Relaxed point defects in Cu2S5Al3PMg (P-4m2)

Each is one defect in a periodic cell, named by the atoms that it adds and removes. Nearby atoms may have rearranged, and its site needn't be the most stable one. Unless it was free, the lattice is the bulk crystal's, which may come from another functional.

Mg in place of one S atom (Al24Cu16Mg9P8S39, charge -1, atomic moments summing to 0.5 μB), loosely relaxed in r2SCAN:
96
Lattice="7.5728 7.5728 0 -7.5728 7.5728 0 0 0 16.2251" pbc="T T T"
Cu 0.015 7.61 0.07
Cu -0.065 11.36 0.089
Cu 0.014 15.109 0.07
Mg 0.791 3.787 0.703
Cu 3.173 3.787 1.217
S -5.643 7.386 1.312
S -1.906 7.588 1.342
S 5.667 7.559 1.342
S 1.931 7.761 1.312
S 1.949 11.359 1.298
S -1.766 3.787 1.404
S -2.058 11.36 1.394
Al 2.133 5.729 2.362
Al -5.44 9.418 2.362
Al -5.596 5.606 2.649
Al 1.977 9.54 2.649
Al -1.849 5.745 2.686
Al 5.639 5.68 2.68
Al 5.724 9.402 2.686
Al -1.934 9.467 2.68
P 0.149 1.883 3.914
P 0.148 5.69 3.915
S -3.726 5.641 3.951
S 3.811 5.732 3.992
S -3.762 9.414 3.992
P 0.036 9.489 4
S 3.847 9.505 3.951
P 0.036 13.23 4.001
Cu -3.751 11.36 5.247
Cu -3.741 3.787 5.328
Al 0.095 3.786 5.295
Cu -3.713 7.527 5.281
Al -7.491 7.595 5.328
Al 0.082 7.552 5.328
Cu 3.86 7.62 5.281
Al 0.015 11.36 5.406
S -1.798 3.787 6.593
S 1.936 3.787 6.637
S -5.622 7.565 6.608
S -1.807 7.559 6.598
S 1.951 7.581 6.608
S 5.766 7.587 6.598
S -1.876 11.359 6.659
S 1.914 11.36 6.662
Mg -1.856 1.897 8.1
Mg -1.856 5.676 8.101
Mg 1.911 5.699 8.122
Mg 5.7 5.712 8.128
Mg -5.661 9.448 8.122
Mg -1.873 9.435 8.128
Mg 1.858 9.44 8.138
Mg 1.858 13.279 8.138
S 0.017 1.878 9.627
S -3.784 5.703 9.581
S 0.017 5.695 9.627
S 3.803 5.691 9.641
S 3.789 9.443 9.581
S -3.769 9.455 9.641
S -0.013 9.45 9.676
S -0.013 13.268 9.676
Al -3.777 7.556 10.897
Al -0.026 7.551 10.92
Al 3.796 7.59 10.898
Al 7.547 7.594 10.92
Cu 3.686 11.359 10.897
Cu 0.023 3.786 10.957
Cu 3.771 3.786 11.014
Cu -0.033 11.359 11.021
S -1.948 3.786 12.102
S 1.87 3.786 12.327
P -1.91 7.506 12.322
P -5.686 7.579 12.27
P 1.887 7.567 12.269
P 5.664 7.64 12.321
S -1.914 11.359 12.333
S 1.862 11.359 12.319
Al -1.951 2.102 13.646
Al -1.951 5.471 13.646
Al 1.96 5.644 13.646
Al 5.628 5.656 13.645
Al -5.613 9.502 13.646
Al -1.945 9.49 13.645
Al 1.819 9.497 13.627
Al 1.819 13.222 13.627
S -3.873 5.721 14.894
S 3.7 9.425 14.894
S -0.051 9.493 14.94
S -0.052 13.227 14.939
S 0.078 1.868 14.976
S 3.784 5.599 14.965
S 0.079 5.705 14.976
S -3.788 9.547 14.965
Cu -1.223 3.786 15.331
Cu -3.653 3.787 16.122
Cu 3.784 7.526 16.196
Cu -3.79 7.62 16.196

Mg in place of one S atom (Al24Cu16Mg9P8S39, charge -3, atomic moments summing to 0.2 μB), loosely relaxed in r2SCAN:
96
Lattice="7.5728 7.5728 0 -7.5728 7.5728 0 0 0 16.2251" pbc="T T T"
Cu 0.052 7.629 0.097
Cu -0.047 11.359 0.114
Cu 0.052 15.089 0.096
Mg 0.851 3.787 0.654
Cu 3.203 3.787 1.323
S -1.891 7.595 1.34
S 5.681 7.552 1.34
S 1.967 11.36 1.299
S -1.723 3.787 1.361
S -5.624 7.39 1.369
S 1.95 7.756 1.369
S -2.037 11.36 1.425
Al 2.147 5.704 2.402
Al -5.426 9.442 2.402
Al -1.814 1.85 2.638
Al -1.814 5.724 2.639
Al 5.648 5.693 2.681
Al -1.925 9.454 2.682
Al 1.989 9.564 2.666
Al 1.988 13.155 2.666
P 0.152 1.897 3.927
S -3.693 5.629 3.943
P 0.153 5.677 3.927
S 3.88 9.517 3.943
S 3.841 5.744 4.031
S -3.732 9.403 4.031
P 0.043 9.488 4.019
P 0.043 13.231 4.019
Cu -3.735 3.787 5.329
Al 0.109 3.787 5.299
Cu -3.702 7.499 5.283
Al 0.067 7.54 5.31
Al -7.506 7.607 5.31
Cu 3.871 7.648 5.284
Cu -3.733 11.36 5.261
Al 0.019 11.359 5.402
S -1.792 3.787 6.598
S -5.63 7.568 6.595
S -1.807 7.555 6.607
S 1.942 7.578 6.595
S 5.766 7.591 6.607
S 1.95 3.786 6.657
S -1.863 11.36 6.682
S 1.916 11.36 6.663
Mg -1.865 1.9 8.1
Mg -1.864 5.673 8.1
Mg 1.911 5.71 8.122
Mg 5.686 5.722 8.133
Mg -5.662 9.436 8.122
Mg -1.887 9.424 8.133
Mg 1.81 9.43 8.117
Mg 1.81 13.289 8.117
S -3.825 5.743 9.531
S 3.747 9.402 9.531
S 0.013 1.895 9.618
S 0.013 5.679 9.619
S 3.799 5.697 9.655
S -3.774 9.45 9.655
S -0.037 9.432 9.686
S -0.037 13.286 9.686
Cu 3.541 11.359 10.748
Al -0.052 0.053 10.93
Al -3.77 7.547 10.921
Al -0.053 7.52 10.931
Al 3.803 7.599 10.922
Cu -0.007 3.787 10.997
Cu 3.741 3.786 11.023
Cu -0.071 11.359 11.004
S -2.093 3.786 11.912
S 1.85 3.787 12.347
P -5.701 7.592 12.254
P 1.872 7.555 12.253
S -1.935 11.36 12.331
S 1.821 11.359 12.304
P -1.91 7.435 12.361
P 5.665 7.71 12.36
Al 5.635 5.685 13.63
Al -1.938 9.461 13.63
Al 1.776 9.485 13.611
Al 1.776 13.234 13.611
Al -2.043 2.301 13.662
Al -2.043 5.272 13.662
Al 1.978 5.654 13.674
Al -5.595 9.492 13.674
S -3.96 5.766 14.876
S 3.613 9.38 14.876
S -0.066 9.497 14.943
S -0.066 13.222 14.942
S 3.822 5.602 14.954
S -3.751 9.543 14.954
S 0.205 1.857 15.059
S 0.206 5.716 15.06
Cu -1.103 3.787 15.21
Cu -3.507 3.787 15.94
Cu 3.777 7.509 16.22
Cu -3.796 7.638 16.22

Mg in place of one P atom (Al24Cu16Mg9P7S40, charge +1), loosely relaxed in r2SCAN:
96
Lattice="7.5728 7.5728 0 -7.5728 7.5728 0 0 0 16.2251" pbc="T T T"
Cu 0.01 0.105 0.004
Cu 3.816 3.941 0.023
Cu -0.038 3.945 0.064
S -1.962 3.838 1.296
S 1.905 3.856 1.293
S -5.669 7.625 1.301
S -1.91 7.608 1.283
S 1.906 7.601 1.277
S 5.666 7.609 1.286
S -1.857 11.412 1.296
S 1.9 11.407 1.31
Al 1.93 1.96 2.586
Al -1.946 5.734 2.601
Al 1.932 5.72 2.603
Al 5.652 5.734 2.602
Al -5.642 5.773 2.631
Al 1.931 9.449 2.606
Al -1.933 9.496 2.582
Al 5.642 9.496 2.588
P 0 1.939 3.942
S -3.791 5.715 3.915
P -0.01 5.711 3.945
S 3.795 5.72 3.893
S -3.785 9.515 3.881
P -0.005 9.492 3.938
S 3.786 9.497 3.886
P 0 13.279 3.968
Cu -3.784 3.806 5.227
Cu 3.792 3.828 5.218
Cu -3.793 7.627 5.215
Cu 3.786 7.609 5.225
Al 0.001 0.043 5.333
Al -0.003 3.823 5.339
Al -0.002 7.6 5.338
Al -0.004 11.369 5.343
S -1.893 3.777 6.585
S 1.899 3.841 6.571
S -5.68 7.598 6.569
S -1.899 7.605 6.57
S 1.894 7.595 6.575
S 5.682 7.606 6.574
S 1.896 11.324 6.57
S -1.899 11.357 6.584
Mg 1.886 13.231 8.041
Mg -1.846 1.896 8.132
Mg 1.888 1.942 8.061
Mg -1.896 5.693 8.058
Mg 1.881 5.719 8.112
Mg -1.9 9.471 8.123
Mg 1.884 9.454 8.129
Mg -1.862 13.268 8.065
S -3.795 5.584 9.537
S 0.057 1.906 9.635
S -0.035 5.655 9.602
S 3.821 5.657 9.572
S -3.824 9.475 9.597
S 3.804 9.456 9.623
S 0.02 13.171 9.573
S -0.01 9.455 9.652
Al -7.105 7.519 10.727
Al -4.237 7.51 10.695
Al -0.129 7.536 10.842
Al 3.922 7.537 10.824
Cu 0.023 3.802 11.005
Cu 3.769 3.797 10.976
Cu 0.023 11.348 11.015
Cu 3.77 11.346 11.002
P 1.902 7.451 12.122
P -2.146 7.573 12.169
P 5.928 7.575 12.171
S 1.901 3.74 12.326
S -1.898 3.792 12.286
S -1.89 11.364 12.281
S 1.894 11.331 12.406
Mg -5.663 6.892 13.308
Al -1.909 5.665 13.537
Al 1.895 9.3 13.457
Al -1.867 13.237 13.533
Al -1.8 1.926 13.568
Al 1.892 5.603 13.58
Al -1.979 9.498 13.564
Al 1.882 1.902 13.711
Al 1.879 11.87 14.629
S -3.87 5.769 14.845
S 3.817 5.751 14.836
S 0.025 9.47 14.822
S 3.767 9.467 14.81
S -0.027 5.75 14.854
S 0.081 13.351 14.861
S -0.066 2.049 15.015
S -3.724 9.614 14.993
Cu -0.004 7.615 16.219
Cu 3.788 7.615 16.186
Cu -3.805 7.67 16.192
Cu 0.014 11.355 16.187
Cu 3.758 11.351 16.162

Mg in place of one P atom (Al24Cu16Mg9P7S40, charge +3), loosely relaxed in r2SCAN:
96
Lattice="7.5728 7.5728 0 -7.5728 7.5728 0 0 0 16.2251" pbc="T T T"
Cu -7.556 7.57 0.126
Cu -3.808 7.569 0.088
S -1.907 3.786 1.185
S -1.915 11.358 1.185
S 1.9 3.768 1.293
S -1.88 7.573 1.262
S 1.902 7.573 1.258
S 5.64 7.572 1.266
S 1.899 11.377 1.29
S -5.668 7.573 1.351
Al -1.927 5.674 2.563
Al 1.929 5.714 2.601
Al 5.633 5.673 2.565
Al 1.93 9.429 2.601
Al -1.929 9.47 2.563
Al 5.633 9.471 2.564
Al -5.641 5.687 2.658
Al -5.641 9.46 2.658
P -0.027 1.912 3.943
S -3.761 5.659 3.89
P -0.012 5.668 3.929
S 3.791 5.668 3.873
S -3.761 9.485 3.89
P -0.01 9.477 3.927
S 3.791 9.476 3.873
P -0.026 13.233 3.943
Cu -3.775 3.774 5.243
Cu 3.799 3.798 5.243
Cu -3.788 7.572 5.201
Cu 3.792 7.572 5.207
Al -0.023 7.573 5.32
Al 7.55 7.573 5.32
Al -0.015 3.797 5.353
Al -0.015 11.348 5.352
S -5.689 7.571 6.541
S 1.886 7.573 6.539
S -1.897 3.781 6.613
S 1.894 3.797 6.572
S -1.912 7.572 6.571
S 5.677 7.572 6.58
S 1.894 11.347 6.572
S -1.896 11.363 6.613
Mg -1.809 1.877 8.114
Mg 1.886 1.896 8.056
Mg -1.942 5.693 8.103
Mg 1.887 5.699 8.07
Mg 1.887 9.446 8.072
Mg -1.941 9.451 8.104
Mg 1.885 13.247 8.057
Mg -1.808 13.267 8.113
S -3.852 5.684 9.648
S -0.025 5.653 9.594
S 3.82 5.655 9.568
S -3.851 9.458 9.649
S -0.024 9.492 9.596
S 3.819 9.488 9.571
S 0.08 1.887 9.682
S 0.08 13.254 9.684
Al 3.897 7.571 10.748
Al -0.101 7.572 10.759
Al -7.247 7.571 10.911
Al -4.097 7.571 10.893
Cu 0.012 3.8 10.991
Cu 3.783 3.797 10.966
Cu 0.014 11.343 10.998
Cu 3.783 11.347 10.971
P 1.901 7.569 12.04
P -2.026 7.572 12.188
P 5.818 7.571 12.186
S -1.892 3.784 12.286
S 1.901 3.838 12.34
S 1.903 11.307 12.347
S -1.895 11.359 12.285
Al -1.877 1.915 13.526
Al -1.896 5.654 13.524
Al 1.898 5.79 13.461
Al 1.897 9.35 13.455
Al -1.895 9.49 13.524
Al -1.877 13.227 13.527
Mg -5.653 7.556 13.76
Al 1.887 3.089 14.439
Al 1.887 12.034 14.461
S 0.071 1.765 14.834
S 0.018 5.695 14.825
S 3.778 5.695 14.817
S -3.857 5.801 14.815
S -3.856 9.338 14.813
S 0.02 9.45 14.825
S 3.775 9.449 14.815
S 0.073 13.378 14.833
Cu 0.06 3.782 16.133
Cu 3.71 3.78 16.11
Cu 0.05 11.357 16.144
Cu 3.719 11.356 16.121
Cu 0.009 7.572 16.19
Cu 3.775 7.573 16.163

Mg in place of one P atom (Al24Cu16Mg9P7S40, charge -1), loosely relaxed in r2SCAN:
96
Lattice="7.5728 7.5728 0 -7.5728 7.5728 0 0 0 16.2251" pbc="T T T"
Cu -0.011 7.573 0.032
Cu 3.776 7.573 0.013
Cu -0.06 3.879 0.079
Cu -0.06 11.266 0.078
S -1.977 3.808 1.328
S 1.873 3.785 1.316
S -5.668 7.572 1.269
S -1.915 7.572 1.337
S 1.888 7.572 1.337
S 5.674 7.572 1.311
S -1.977 11.337 1.328
S 1.873 11.36 1.315
Al -5.643 5.692 2.588
Al -1.953 5.682 2.627
Al 1.93 5.672 2.618
Al 5.631 5.676 2.606
Al -5.644 9.452 2.588
Al -1.953 9.463 2.627
Al 1.931 9.473 2.618
Al 5.631 9.469 2.605
S -3.805 5.674 3.932
S 3.787 5.687 3.927
S -3.805 9.471 3.932
S 3.788 9.458 3.927
P 0.004 1.893 3.954
P -0.005 5.664 3.974
P -0.004 9.481 3.972
P 0.005 13.252 3.954
Cu -3.804 7.572 5.24
Cu -3.745 3.776 5.274
Al 0.03 7.573 5.336
Cu 3.832 7.573 5.277
Cu -3.745 11.369 5.273
Al 0.023 3.77 5.363
Al -7.567 7.573 5.352
Al 0.023 11.374 5.363
S -1.841 3.713 6.641
S 1.916 3.797 6.611
S -5.681 7.572 6.602
S -1.872 7.572 6.551
S 1.911 7.572 6.595
S 5.728 7.572 6.642
S 1.916 11.348 6.612
S -1.842 11.432 6.642
Mg -5.664 5.669 8.142
Mg -1.797 5.675 8.055
Mg 1.955 5.693 8.137
Mg -5.664 9.476 8.141
Mg -1.797 9.47 8.054
Mg 1.955 9.452 8.137
Mg -1.69 1.841 8.253
Mg -1.69 13.304 8.254
S -3.684 5.609 9.504
S -3.684 9.534 9.503
S 0.039 5.673 9.625
S 3.873 5.712 9.605
S 3.874 9.433 9.604
S 0.039 9.472 9.625
S 0.179 1.781 9.79
S 0.179 13.364 9.791
Al -4 7.572 10.646
Cu -3.712 3.772 10.926
Al -0.005 7.573 10.863
Al 3.928 7.573 10.924
Cu -3.711 11.371 10.926
Cu 0.042 3.731 11.014
Cu 0.042 11.413 11.013
Al -6.726 7.573 11.43
P -1.99 7.572 12.17
P 1.923 7.572 12.228
S -1.878 3.757 12.317
S 1.964 3.948 12.251
P 5.847 7.572 12.281
S 1.964 11.198 12.252
S -1.878 11.387 12.318
Al 1.144 2.053 13.126
Al 1.147 13.092 13.129
Mg -4.603 7.574 13.323
Al -1.917 5.645 13.579
Al 1.855 5.702 13.625
Al 5.563 5.688 13.645
Al 1.855 9.443 13.624
Al -1.916 9.5 13.578
Al 5.562 9.456 13.644
S -3.84 5.707 14.779
S -3.838 9.437 14.779
S -0.036 5.706 14.898
S -0.036 9.439 14.898
S -0.175 2.001 14.997
S 3.703 5.665 14.953
S 3.703 9.481 14.953
S -0.174 13.143 14.997
Cu 7.563 7.573 16.139
Cu -3.848 3.859 16.179
Cu -3.736 7.572 16.161
Cu -3.848 11.286 16.178

Mg in place of one P atom (Al24Cu16Mg9P7S40, charge -3), loosely relaxed in r2SCAN:
96
Lattice="7.5728 7.5728 0 -7.5728 7.5728 0 0 0 16.2251" pbc="T T T"
Cu 3.817 3.849 0.045
Cu 3.818 11.297 0.044
Cu -3.599 7.571 0.188
S 1.913 3.784 1.314
S -5.655 7.573 1.263
S 1.971 7.572 1.334
S 5.709 7.572 1.318
S 1.914 11.361 1.315
S -1.854 3.769 1.366
S -1.724 7.572 1.431
S -1.853 11.376 1.366
Al -5.619 5.694 2.574
Al -1.887 5.657 2.647
Al 1.959 5.67 2.606
Al 5.68 5.696 2.619
Al 5.68 9.449 2.618
Al -5.619 9.451 2.574
Al -1.888 9.487 2.646
Al 1.959 9.474 2.606
S -3.776 5.689 3.908
S 3.811 5.668 3.917
S -3.776 9.456 3.908
S 3.811 9.477 3.917
P 0.041 1.885 3.976
P 0.045 5.66 3.997
P 0.045 9.485 3.997
P 0.041 13.26 3.976
Cu -3.784 3.798 5.25
Cu 3.776 7.573 5.218
Cu -3.784 11.347 5.25
Cu -3.788 7.572 5.255
Al 0.03 3.771 5.378
Al -7.54 7.573 5.369
Al 0.02 7.573 5.356
Al 0.03 11.374 5.378
S 5.675 7.572 6.549
S -1.883 3.802 6.591
S 1.909 3.782 6.628
S -5.669 7.572 6.614
S -1.875 7.572 6.578
S 1.901 7.572 6.602
S -1.883 11.342 6.591
S 1.909 11.362 6.628
Mg -1.941 5.698 8.149
Mg 1.831 5.684 8.149
Mg 5.647 5.69 8.099
Mg -1.941 9.447 8.149
Mg 1.831 9.46 8.149
Mg 5.647 9.455 8.099
Mg 1.859 1.887 8.188
Mg 1.859 13.257 8.188
S -0.079 1.887 9.568
S -3.809 5.7 9.601
S -0.048 5.688 9.645
S 3.747 5.678 9.579
S -3.809 9.445 9.601
S -0.048 9.455 9.645
S 3.747 9.466 9.579
S -0.078 13.257 9.568
Al -0.092 7.572 10.924
Al 3.737 7.572 10.852
Cu 0.026 3.724 10.997
Cu -3.816 3.822 10.953
Al -7.287 7.572 11.022
Al -4.504 7.573 11.044
Cu -3.817 11.322 10.953
Cu 0.026 11.419 10.997
P 1.85 7.573 12.244
P 5.633 7.572 12.16
S 1.904 3.749 12.3
S -1.905 3.79 12.289
P -1.998 7.573 12.269
S -1.905 11.354 12.289
S 1.904 11.396 12.3
Al 1.345 1.469 12.905
Al 1.348 13.675 12.907
Al -1.774 5.625 13.638
Al 1.915 5.593 13.553
Al 5.64 5.674 13.56
Al -1.772 9.52 13.639
Al 5.64 9.47 13.56
Al 1.916 9.552 13.553
Mg -4.161 7.575 13.804
S -0.08 1.926 14.849
S -0.08 13.219 14.85
S 0.109 5.663 14.932
S 3.77 5.67 14.889
S 0.111 9.481 14.933
S 3.771 9.475 14.889
S -3.486 5.649 15.08
S -3.482 9.496 15.083
Cu 7.55 7.572 16.082
Cu 0.004 3.755 16.21
Cu 0.094 7.572 16.206
Cu 3.832 7.572 16.174
Cu 0.005 11.39 16.211

Mg in place of one P atom (Al24Cu16Mg9P7S40, charge +2, atomic moments summing to 0.4 μB), loosely relaxed in r2SCAN:
96
Lattice="7.5728 7.5728 0 -7.5728 7.5728 0 0 0 16.2251" pbc="T T T"
Cu 0.016 0.08 0.022
Cu -0.024 3.901 0.041
Cu 3.799 3.893 0.008
S -1.948 3.828 1.273
S 1.901 3.84 1.29
S -5.672 7.623 1.311
S -1.906 7.602 1.276
S 1.907 7.598 1.275
S 5.666 7.605 1.277
S -1.872 11.398 1.275
S 1.901 11.411 1.3
Al 1.932 1.956 2.602
Al -1.938 5.724 2.595
Al 1.932 5.715 2.602
Al 5.643 5.724 2.592
Al -5.641 5.766 2.638
Al 1.931 9.445 2.606
Al -1.933 9.488 2.583
Al 5.639 9.492 2.584
P -0.007 1.936 3.941
S -3.782 5.702 3.907
P -0.008 5.707 3.945
S 3.793 5.713 3.889
S -3.78 9.514 3.887
P -0.005 9.492 3.937
S 3.786 9.497 3.883
P -0.007 13.273 3.957
Cu -3.782 3.802 5.231
Cu 3.801 3.828 5.226
Cu -3.788 7.616 5.204
Cu 3.789 7.605 5.22
Al -0.006 0.036 5.324
Al -0.012 3.819 5.341
Al -0.008 7.597 5.336
Al -0.004 11.37 5.343
S -1.899 3.785 6.599
S 1.896 3.835 6.566
S -5.679 7.592 6.553
S -1.907 7.601 6.571
S 1.893 7.594 6.565
S 5.683 7.599 6.575
S 1.896 11.333 6.574
S -1.891 11.365 6.598
Mg 1.891 1.93 8.035
Mg 1.887 13.243 8.031
Mg -1.85 1.893 8.12
Mg -1.92 5.701 8.069
Mg 1.884 5.716 8.093
Mg -1.898 9.468 8.114
Mg 1.886 9.454 8.112
Mg -1.837 13.275 8.077
S 0.068 1.892 9.636
S -3.828 5.628 9.588
S -0.038 5.662 9.59
S 3.827 5.66 9.565
S -3.836 9.463 9.607
S -0.008 9.471 9.646
S 3.805 9.471 9.619
S 0.054 13.206 9.619
Al -7.271 7.546 10.797
Al -4.076 7.54 10.776
Al -0.099 7.547 10.819
Al 3.894 7.546 10.802
Cu -0.001 3.798 10.972
Cu 3.791 3.795 10.955
Cu 0.032 11.349 11.023
Cu 3.761 11.348 11.009
P 1.902 7.457 12.115
P -2.07 7.577 12.202
P 5.853 7.582 12.204
S -1.896 3.797 12.282
S 1.897 3.782 12.28
S -1.889 11.37 12.28
S 1.895 11.333 12.413
Mg -5.67 6.875 13.3
Al 1.894 9.303 13.45
Al -1.885 13.228 13.55
Al -1.84 1.942 13.567
Al 1.892 5.629 13.584
Al -1.895 5.655 13.553
Al -1.94 9.513 13.562
Al 1.886 2.075 13.734
Al 1.882 11.858 14.642
S -3.876 5.785 14.825
S 0.033 9.476 14.834
S 3.757 9.47 14.821
S 0.089 13.363 14.836
S -0.017 5.734 14.864
S 3.806 5.73 14.85
S -0.04 1.993 14.97
S -3.748 9.555 14.953
Cu -3.809 7.644 16.22
Cu 0.001 7.609 16.221
Cu 3.786 7.607 16.188
Cu 0.014 11.358 16.199
Cu 3.761 11.354 16.168

Mg in place of one P atom (Al24Cu16Mg9P7S40, charge -2, atomic moments summing to 0.4 μB), loosely relaxed in r2SCAN:
96
Lattice="7.5728 7.5728 0 -7.5728 7.5728 0 0 0 16.2251" pbc="T T T"
Cu 3.824 3.863 0.064
Cu 3.824 11.283 0.063
Cu -3.603 7.571 0.208
S -1.827 3.758 1.339
S 1.913 3.783 1.31
S -5.652 7.572 1.276
S 1.974 7.572 1.336
S 5.737 7.572 1.296
S -1.827 11.387 1.339
S 1.914 11.362 1.31
S -1.72 7.572 1.426
Al -1.878 5.648 2.637
Al -5.618 5.685 2.586
Al 1.96 5.668 2.61
Al 5.687 5.697 2.612
Al 5.687 9.448 2.612
Al -5.618 9.459 2.586
Al -1.879 9.496 2.636
Al 1.96 9.476 2.61
S -3.766 5.679 3.902
S 3.818 5.667 3.912
S -3.766 9.466 3.902
S 3.818 9.478 3.912
P 0.038 1.891 3.984
P 0.043 5.667 4.002
P 0.043 9.479 4.001
P 0.038 13.253 3.985
Cu -3.786 7.572 5.237
Cu 3.773 7.573 5.215
Cu -3.78 3.794 5.255
Cu -3.78 11.351 5.255
Al 0.019 3.781 5.389
Al -7.541 7.573 5.364
Al 0.001 7.573 5.372
Al 0.018 11.363 5.389
S 5.675 7.572 6.546
S -1.893 3.817 6.618
S 1.907 3.784 6.634
S -5.664 7.572 6.608
S -1.9 7.572 6.597
S 1.897 7.572 6.603
S -1.893 11.328 6.618
S 1.907 11.36 6.633
Mg 1.812 5.689 8.146
Mg 5.635 5.696 8.085
Mg 5.635 9.449 8.085
Mg 1.812 9.455 8.146
Mg 1.848 1.887 8.171
Mg -1.99 5.714 8.182
Mg -1.99 9.431 8.182
Mg 1.849 13.258 8.171
S -0.086 1.875 9.571
S 3.741 5.679 9.575
S 3.741 9.465 9.575
S -0.086 13.269 9.571
S -3.87 5.746 9.674
S -0.073 5.695 9.652
S -3.87 9.399 9.674
S -0.073 9.45 9.652
Al 3.747 7.572 10.839
Cu -3.793 3.815 10.939
Al -0.109 7.573 10.936
Cu -3.793 11.329 10.94
Cu 0.001 3.724 10.976
Al -7.366 7.572 11.004
Cu 0.001 11.421 10.976
Al -4.477 7.572 11.16
S 1.9 3.831 12.247
P 1.857 7.572 12.237
P 5.634 7.573 12.178
S 1.9 11.313 12.247
S -1.905 3.798 12.299
P -2.02 7.572 12.296
S -1.905 11.346 12.299
Al 1.429 1.632 12.815
Al 1.431 13.513 12.816
Al 1.922 5.627 13.579
Al 5.656 5.666 13.561
Al 1.922 9.517 13.579
Al 5.657 9.478 13.562
Al -1.789 5.627 13.661
Al -1.789 9.517 13.661
Mg -4.195 7.574 13.872
S 0.004 1.896 14.767
S 0.003 13.249 14.767
S 0.106 5.661 14.935
S 3.793 5.675 14.892
S 0.107 9.484 14.936
S 3.793 9.47 14.891
S -3.515 5.635 15.087
S -3.513 9.51 15.089
Cu -7.563 7.572 16.076
Cu 0.029 3.717 16.166
Cu 0.097 7.572 16.214
Cu 3.837 7.572 16.191
Cu 0.03 11.428 16.167

Mg in place of one Cu atom (Al24Cu15Mg9P8S40, charge +1), loosely relaxed in r2SCAN:
96
Lattice="7.5728 7.5728 0 -7.5728 7.5728 0 0 0 16.2251" pbc="T T T"
Cu -3.788 3.786 0.003
Cu 3.784 3.787 0.003
Cu -0.002 7.573 0
Cu -0.002 3.805 0.064
Cu -0.001 11.342 0.064
S -1.912 3.785 1.328
S 1.91 3.785 1.328
S -1.907 7.573 1.305
S 1.904 7.573 1.304
S -1.913 11.36 1.327
S 1.91 11.36 1.328
S -5.597 7.571 1.373
S 5.595 7.572 1.372
Al -1.927 5.689 2.614
Al 1.928 5.689 2.612
Al -1.928 9.457 2.613
Al 1.927 9.456 2.614
Al -5.621 5.638 2.664
Al 5.619 5.638 2.662
Al -5.62 9.506 2.663
Al 5.62 9.506 2.663
S -3.768 5.671 3.942
S 3.767 5.672 3.943
S -3.768 9.473 3.943
S 3.767 9.473 3.943
P -0.001 1.9 3.981
P 0.002 5.676 3.97
P -0.001 9.466 3.971
P -0.002 13.247 3.981
Cu -3.784 7.572 5.243
Cu 3.783 7.572 5.244
Cu 3.786 3.786 5.274
Cu 3.785 11.359 5.273
Al 0 0.001 5.36
Al -0.001 3.795 5.372
Al -0.001 7.571 5.35
Al 0 11.35 5.371
S -1.892 3.785 6.621
S 1.89 3.786 6.62
S -5.677 7.572 6.587
S -1.893 7.573 6.589
S 1.891 7.572 6.589
S 5.677 7.571 6.586
S -1.89 11.359 6.62
S 1.89 11.358 6.62
Mg -1.88 1.879 8.111
Mg 1.881 1.88 8.111
Mg -5.692 5.691 8.111
Mg -1.88 5.693 8.111
Mg 1.88 5.693 8.112
Mg 5.692 5.692 8.112
Mg -1.88 9.452 8.111
Mg 1.88 9.451 8.112
S 0.001 1.895 9.636
S -3.787 5.683 9.602
S 0 5.68 9.634
S 3.786 5.683 9.603
S -3.787 9.462 9.603
S -0.001 9.465 9.634
S 3.787 9.462 9.602
S 0 13.25 9.635
Al -0.001 -0.001 10.861
Al -3.777 7.573 10.851
Al 0 7.573 10.869
Al 3.777 7.573 10.85
Cu -3.787 3.786 10.959
Cu 0 3.789 10.991
Cu 3.787 3.786 10.959
Cu 0 11.357 10.991
P -5.673 7.574 12.24
P 5.672 7.573 12.241
S -1.902 3.804 12.283
S 1.902 3.804 12.282
P -1.893 7.573 12.252
P 1.894 7.571 12.252
S -1.902 11.341 12.283
S 1.902 11.342 12.284
Al -1.935 1.951 13.56
Al 1.936 1.952 13.56
Al -1.883 5.646 13.608
Al 1.884 5.645 13.61
Al -1.883 9.5 13.609
Al 1.884 9.499 13.608
Al -1.935 13.194 13.56
Al 1.935 13.196 13.559
S 0.001 1.978 14.85
S -3.787 5.66 14.897
S 0 5.666 14.919
S 3.788 5.661 14.897
S -3.786 9.485 14.898
S 0.001 9.48 14.919
S 3.786 9.485 14.897
S 0.001 13.168 14.851
Mg 0 0 16.223
Cu -3.767 7.572 16.162
Cu 3.763 7.575 16.165
